Relaxed crystal structures

Cu2MgSiS4 (Pmn21), relaxed in r2SCAN+rVV10:
{"group": "Pmn2_1", "cell": {"a": 7.518, "b": 6.379, "c": 6.153}, "sites": [["Cu", "4b", 0.2478, 0.1768, 0], ["Mg", "2a", 0, 0.3437, 0.4892], ["Si", "2a", 0, 0.6781, 0.9916], ["S", "2a", 0, 0.3579, 0.8883], ["S", "2a", 0, 0.6957, 0.339], ["S", "4b", 0.2288, 0.8385, 0.8684]]}

Ag2MgSiS4 (I-42m), relaxed in r2SCAN+rVV10:
{"group": "I-42m", "cell": {"a": 5.443, "c": 11.554}, "sites": [["Ag", "4d", 0, 0.5, 0.25], ["Mg", "2a", 0, 0, 0], ["Si", "2b", 0, 0, 0.5], ["S", "8i", 0.2242, 0.2242, 0.3912]]}

MgHgZn2S4 (I-42m), relaxed in r2SCAN+rVV10:
{"group": "I-42m", "cell": {"a": 5.519, "c": 11.304}, "sites": [["Mg", "2a", 0, 0, 0], ["Hg", "2b", 0, 0, 0.5], ["Zn", "4d", 0, 0.5, 0.25], ["S", "8i", 0.2406, 0.2406, 0.1358]]}

MgHgCd2Se4 (I-42m), relaxed in r2SCAN+rVV10:
{"group": "I-42m", "cell": {"a": 6.058, "c": 12.167}, "sites": [["Mg", "2a", 0, 0, 0], ["Hg", "2b", 0, 0, 0.5], ["Cd", "4d", 0, 0.5, 0.25], ["Se", "8i", 0.2424, 0.2424, 0.1233]]}

MgCd2ZnO4 (Imma), relaxed in r2SCAN+rVV10:
{"group": "Imma", "cell": {"a": 6.305, "b": 6.325, "c": 8.944}, "sites": [["Mg", "4c", 0.25, 0.25, 0.25], ["Cd", "4a", 0, 0, 0], ["Cd", "4d", 0.25, 0.25, 0.75], ["Zn", "4b", 0, 0, 0.5], ["O", "8h", 0, 0.0208, 0.2578], ["O", "8i", 0.2313, 0.25, 0.4894]]}
